Relaxed point defects in NiP2 (Pbca)

Each is one defect in a periodic cell, named by the atoms that it adds and removes. Nearby atoms may have rearranged, and its site needn't be the most stable one. Unless it was free, the lattice is the bulk crystal's, which may come from another functional.

One interstitial H atom (HNi24P48), relaxed in r2SCAN with the lattice free:
73
Lattice="-5.4501 -5.5243 -0.0086 -10.9056 0.0054 -0.0139 27.2433 -0.0184 -16.3301" pbc="T T T"
P 15.683 -3.469 -15.81
P 21.136 -3.475 -15.799
P 19.735 -0.71 -15.802
P 25.191 -0.712 -15.79
P 11.566 -5.512 -14.224
P 17.023 -5.511 -14.226
P 18.405 -2.755 -14.215
P 12.953 -2.749 -14.22
Ni 10.888 -3.454 -13.627
Ni 16.338 -3.447 -13.632
Ni 13.632 -0.689 -13.624
Ni 19.076 -0.694 -13.619
P 8.792 -4.078 -13.065
P 14.243 -4.078 -13.065
P 10.255 -1.332 -13.122
P 15.723 -1.315 -13.058
P 6.062 -4.049 -11.559
P 11.515 -4.081 -11.501
P 7.535 -1.32 -11.511
P 13.005 -1.326 -11.53
Ni 10.871 -0.692 -11.069
Ni 8.161 -3.456 -10.947
Ni 13.613 -3.456 -10.948
Ni 16.349 -0.694 -10.932
P 3.374 -5.509 -10.382
P 10.227 -2.734 -10.355
P 8.825 -5.521 -10.338
P 4.777 -2.751 -10.349
H 11.439 -0.02 -9.743
P 2.085 -3.459 -8.767
P 6.134 -0.694 -8.761
P 7.538 -3.459 -8.749
P 11.631 -0.699 -8.44
Ni 0.017 -2.77 -8.199
Ni 5.475 -2.783 -8.186
Ni 8.201 -0.019 -8.186
Ni 2.77 -0.009 -8.146
P -0.626 -4.858 -7.626
P 3.419 -2.11 -7.617
P 8.849 -2.108 -7.616
P 4.767 -4.82 -7.549
P 0.691 -2.83 -6.029
P 6.147 -2.829 -6.024
P 2.088 -0.061 -5.984
P 7.526 -0.07 -6.026
Ni -5.443 -4.876 -5.414
Ni 0.017 -4.885 -5.439
Ni -2.699 -2.122 -5.44
Ni 2.757 -2.129 -5.429
P 3.363 -4.262 -4.861
P -2.068 -4.245 -4.864
P -0.605 -1.496 -4.873
P 4.851 -1.499 -4.872
P -4.812 -4.255 -3.314
P 0.641 -4.262 -3.32
P -3.336 -1.495 -3.326
P 2.119 -1.5 -3.315
Ni -8.173 -4.886 -2.771
Ni -2.716 -4.885 -2.762
Ni -5.43 -2.12 -2.769
Ni 0.023 -2.125 -2.763
P -7.494 -2.826 -2.176
P -2.043 -2.824 -2.169
P -6.11 -0.062 -2.176
P -0.659 -0.066 -2.163
P -14.286 -4.859 -0.597
P -8.831 -4.865 -0.591
P -10.228 -2.099 -0.596
P -4.777 -2.101 -0.587
Ni -8.168 -2.779 -0.03
Ni -2.716 -2.778 -0.023
Ni -10.897 -0.015 -0.03
Ni -5.444 -0.015 -0.029
